Relaxed structures: P63/mcm Zr5Si3(10-10) on P4/mmm MnIr(112)

1 cell of Zr5Si3(10-10) on 2 of MnIr(112), with [0001] along [11-1]; the film is strained by −3.4% and −5.0% in the plane and +2.5% along its normal. The learned potential PET-MAD placed the film on the substrate, for up to three pairs of terminations. DFT then relaxed up to 6 Å on each side of the interface, with the rest of the substrate held and the rest of the film rigid, and the same atoms of each slab alone.

The interface (18 Ir, 18 Mn, 12 Si and 20 Zr atoms), relaxed in r2SCAN+rVV10:
68
Lattice="0 5.2759 0 -7.7169 0 0 0 0 38.4" pbc="T T F"
Ir -3.859 1.902 7.014
Ir 0 1.902 7.014
Mn -3.859 4.54 7.014
Mn 0 4.54 7.014
Mn -5.788 0.675 8.33
Mn -1.929 0.675 8.33
Ir -5.788 3.313 8.33
Ir -1.929 3.313 8.33
Mn -3.859 2.086 9.646
Mn 0 2.086 9.646
Ir -3.859 4.724 9.646
Ir 0 4.724 9.646
Ir -5.788 0.859 10.962
Ir -1.929 0.859 10.962
Mn -5.788 3.497 10.962
Mn -1.929 3.497 10.962
Ir -3.859 2.27 12.278
Ir 0 2.27 12.278
Mn -3.859 4.908 12.278
Mn 0 4.908 12.278
Mn -5.788 1.041 13.589
Mn -1.931 1.041 13.599
Ir -5.79 3.682 13.607
Ir -1.929 3.688 13.59
Mn -3.858 2.448 14.919
Mn -7.715 2.477 14.944
Ir -7.704 5.11 14.924
Ir -3.876 5.088 14.904
Ir -1.882 1.223 16.233
Mn -1.898 3.882 16.194
Ir -5.824 1.242 16.275
Mn -5.848 3.866 16.295
Mn -3.831 0.086 17.406
Ir -3.835 2.711 17.538
Mn -7.677 5.212 17.628
Ir -0.139 2.589 17.863
Si -2.217 1.466 18.7
Zr -5.79 1.535 19.086
Si -4.818 4.149 19.152
Zr -1.934 4.105 19.266
Zr -0.875 1.468 20.938
Zr -6.721 4.113 20.911
Zr -3.772 0.156 21.393
Zr -3.786 2.805 21.38
Si -6.127 1.471 21.875
Si -1.436 4.107 21.928
Si -2.292 1.49 23.403
Si -5.269 4.119 23.401
Zr -7.639 0.162 23.852
Zr -7.633 2.797 23.86
Zr -4.771 1.481 24.37
Zr -2.795 4.123 24.369
Si -6.816 1.485 26.18
Zr -1.924 1.484 26.183
Zr -5.641 4.12 26.182
Si -0.752 4.123 26.181
Zr -4.767 1.483 27.962
Zr -2.798 4.122 27.964
Zr -7.642 0.165 28.515
Zr -7.641 2.803 28.513
Si -2.299 1.488 28.933
Si -5.267 4.123 28.933
Si -6.148 1.484 30.483
Si -1.415 4.12 30.488
Zr -3.782 0.163 30.902
Zr -3.783 2.803 30.904
Zr -0.933 1.483 31.356
Zr -6.632 4.121 31.356

The strained slab of P63/mcm Zr5Si3(10-10) alone (12 Si and 20 Zr atoms), relaxed in r2SCAN+rVV10:
32
Lattice="0 5.2759 0 -7.7169 0 0 0 0 25.6" pbc="T T F"
Zr -5.891 1.307 6.734
Si -3.132 1.284 6.675
Zr -1.952 3.931 6.733
Si -4.71 3.954 6.675
Zr -1.06 1.298 8.427
Zr -6.782 3.939 8.427
Zr -3.922 2.619 8.996
Zr -3.921 5.257 9.007
Si -6.297 1.302 9.401
Si -1.545 3.935 9.401
Si -2.424 1.303 10.969
Si -5.418 3.936 10.969
Zr -0.062 2.62 11.392
Zr -0.063 5.258 11.391
Zr -4.909 1.298 11.919
Zr -2.933 3.94 11.919
Si -6.954 1.302 13.729
Zr -2.062 1.302 13.732
Zr -5.779 3.937 13.732
Si -0.89 3.94 13.73
Zr -4.905 1.3 15.511
Zr -2.936 3.939 15.513
Zr -0.062 2.62 16.062
Zr -0.063 5.258 16.064
Si -2.437 1.305 16.482
Si -5.405 3.94 16.482
Si -6.286 1.302 18.032
Si -1.553 3.937 18.037
Zr -3.921 2.62 18.453
Zr -3.92 5.256 18.452
Zr -1.071 1.3 18.905
Zr -6.77 3.938 18.905

The interface (18 Ir, 18 Mn, 12 Si and 20 Zr atoms), relaxed in r2SCAN+rVV10:
68
Lattice="0 5.2759 0 -7.7169 0 0 0 0 38.4" pbc="T T F"
Ir -3.859 1.902 6.793
Ir 0 1.902 6.793
Mn -3.859 4.54 6.793
Mn 0 4.54 6.793
Mn -5.788 0.675 8.109
Mn -1.929 0.675 8.109
Ir -5.788 3.313 8.109
Ir -1.929 3.313 8.109
Mn -3.859 2.086 9.425
Mn 0 2.086 9.425
Ir -3.859 4.724 9.425
Ir 0 4.724 9.425
Ir -5.788 0.859 10.741
Ir -1.929 0.859 10.741
Mn -5.788 3.497 10.741
Mn -1.929 3.497 10.741
Ir -3.859 2.27 12.056
Ir 0 2.27 12.056
Mn -3.859 4.908 12.056
Mn 0 4.908 12.056
Mn -5.789 1.038 13.382
Mn -1.923 1.051 13.407
Ir -5.788 3.68 13.363
Ir -1.926 3.69 13.383
Mn -3.816 2.45 14.698
Mn -0.034 2.448 14.68
Ir -3.829 5.093 14.668
Ir -0.024 5.087 14.703
Ir -5.784 1.242 15.933
Mn -5.783 3.878 15.946
Mn -1.936 3.846 16.122
Ir -1.899 1.22 16.206
Mn -3.969 5.248 17.171
Mn -7.601 0.002 17.294
Ir -7.535 2.583 17.377
Ir -4.012 2.653 17.402
Si -4.446 1.119 19.204
Zr -1.944 2.301 19.166
Si -7.426 3.863 19.305
Zr -2.126 4.955 19.358
Zr -4.882 3.762 19.774
Zr -6.97 1.167 19.993
Si -1.307 1.067 21.746
Si -2.932 3.661 21.726
Zr -4.124 1.048 21.819
Zr -0.099 3.702 21.863
Zr -6.983 1.049 23.59
Zr -4.989 3.683 23.566
Zr -2.126 2.366 24.117
Zr -2.127 5.004 24.117
Si -4.495 1.049 24.545
Si -7.476 3.688 24.543
Si -0.638 1.05 26.09
Si -3.618 3.684 26.092
Zr -5.986 2.366 26.519
Zr -5.987 5.004 26.518
Zr -3.123 1.046 27.04
Zr -1.133 3.685 27.04
Zr -0.321 1.046 28.814
Zr -3.936 3.683 28.816
Si -5.161 1.046 28.884
Si -6.814 3.686 28.886
Zr -3.128 1.051 30.721
Zr -1.124 3.687 30.73
Zr -5.983 2.367 31.224
Zr -5.986 5.004 31.225
Si -0.628 1.05 31.566
Si -3.626 3.689 31.567

The strained slab of P63/mcm Zr5Si3(10-10) alone (12 Si and 20 Zr atoms), relaxed in r2SCAN+rVV10:
32
Lattice="0 5.2759 0 -7.7169 0 0 0 0 25.6" pbc="T T F"
Si -4.404 1.062 6.544
Si -7.424 3.699 6.546
Zr -2.055 2.378 6.93
Zr -2.056 5.019 6.928
Zr -6.897 1.061 7.439
Zr -4.928 3.699 7.433
Si -1.211 1.06 9.247
Si -2.901 3.699 9.245
Zr -4.047 1.061 9.302
Zr -0.064 3.699 9.301
Zr -6.906 1.062 11.066
Zr -4.924 3.7 11.065
Zr -2.055 2.38 11.6
Zr -2.057 5.017 11.6
Si -4.425 1.063 12.028
Si -7.406 3.701 12.026
Si -0.567 1.063 13.573
Si -3.548 3.698 13.575
Zr -5.915 2.38 14.002
Zr -5.916 5.017 14.001
Zr -3.052 1.059 14.523
Zr -1.062 3.699 14.523
Zr -0.25 1.059 16.297
Zr -3.865 3.697 16.299
Si -5.09 1.059 16.367
Si -6.743 3.699 16.369
Zr -3.058 1.064 18.204
Zr -1.053 3.7 18.213
Zr -5.913 2.381 18.707
Zr -5.916 5.017 18.708
Si -0.558 1.063 19.049
Si -3.556 3.702 19.05

The interface (18 Ir, 18 Mn, 12 Si and 20 Zr atoms), relaxed in r2SCAN+rVV10:
68
Lattice="0 5.2759 0 -7.7169 0 0 0 0 38.4" pbc="T T F"
Ir -3.859 1.902 6.948
Ir 0 1.902 6.948
Mn -3.859 4.54 6.948
Mn 0 4.54 6.948
Mn -5.788 0.675 8.264
Mn -1.929 0.675 8.264
Ir -5.788 3.313 8.264
Ir -1.929 3.313 8.264
Mn -3.859 2.086 9.58
Mn 0 2.086 9.58
Ir -3.859 4.724 9.58
Ir 0 4.724 9.58
Ir -5.788 0.859 10.896
Ir -1.929 0.859 10.896
Mn -5.788 3.497 10.896
Mn -1.929 3.497 10.896
Ir -3.859 2.27 12.211
Ir 0 2.27 12.211
Mn -3.859 4.908 12.211
Mn 0 4.908 12.211
Mn -5.766 1.039 13.533
Ir -5.794 3.685 13.53
Ir -1.924 3.695 13.54
Mn -1.952 1.056 13.558
Mn -3.81 2.42 14.758
Ir -0.028 5.127 14.768
Mn -0.023 2.474 14.93
Ir -3.839 5.061 14.929
Mn -5.898 3.881 16.142
Ir -5.753 1.254 16.156
Ir -1.913 1.252 16.344
Mn -1.878 3.893 16.269
Mn -7.501 0.021 17.205
Ir -4.061 2.78 17.284
Mn -3.795 0.08 17.582
Ir -0.064 2.656 17.825
Zr -2.629 2.577 19.227
Zr -0.948 5.227 19.3
Zr -5.7 1.347 19.378
Zr -5.675 3.954 19.461
Si -3.394 5.273 20.203
Si -0.223 2.618 20.253
Si -7.121 0.002 21.592
Si -4.196 2.618 21.574
Zr -1.808 1.305 22.081
Zr -1.807 3.944 22.079
Zr -6.619 2.634 22.637
Zr -4.697 5.265 22.644
Zr -3.8 2.63 24.39
Si -0.975 2.631 24.387
Zr -7.517 5.266 24.39
Si -2.628 5.269 24.388
Zr -6.646 2.63 26.198
Zr -4.669 5.268 26.201
Zr -1.8 1.312 26.73
Zr -1.799 3.95 26.729
Si -4.163 2.632 27.146
Si -7.154 5.269 27.143
Si -0.313 2.63 28.698
Si -3.289 5.266 28.699
Zr -5.659 1.31 29.098
Zr -5.66 3.949 29.097
Zr -2.798 2.629 29.689
Zr -0.802 5.268 29.687
Zr -7.616 2.629 31.355
Si -4.859 2.631 31.42
Si -6.46 5.267 31.423
Zr -3.704 5.269 31.354

The strained slab of P63/mcm Zr5Si3(10-10) alone (12 Si and 20 Zr atoms), relaxed in r2SCAN+rVV10:
32
Lattice="0 5.2759 0 -7.7169 0 0 0 0 25.6" pbc="T T F"
Zr -2.831 1.987 6.696
Zr -0.704 4.627 6.696
Zr -5.625 0.669 7.099
Zr -5.626 3.307 7.095
Si -0.293 1.989 7.586
Si -3.242 4.625 7.586
Si -4.146 1.989 9.119
Si -7.105 4.625 9.118
Zr -1.768 0.669 9.544
Zr -1.767 3.307 9.544
Zr -6.616 1.988 10.094
Zr -4.636 4.627 10.094
Zr -3.767 1.989 11.872
Si -0.942 1.989 11.869
Zr -7.484 4.625 11.871
Si -2.594 4.627 11.87
Zr -6.613 1.988 13.68
Zr -4.636 4.626 13.683
Zr -1.766 0.67 14.211
Zr -1.765 3.309 14.211
Si -4.129 1.99 14.628
Si -7.121 4.627 14.625
Si -0.28 1.989 16.18
Si -3.255 4.625 16.181
Zr -5.625 0.668 16.579
Zr -5.626 3.308 16.579
Zr -2.764 1.987 17.171
Zr -0.769 4.626 17.168
Zr -7.583 1.988 18.837
Zr -3.671 4.628 18.836
Si -4.825 1.989 18.902
Si -6.427 4.625 18.904
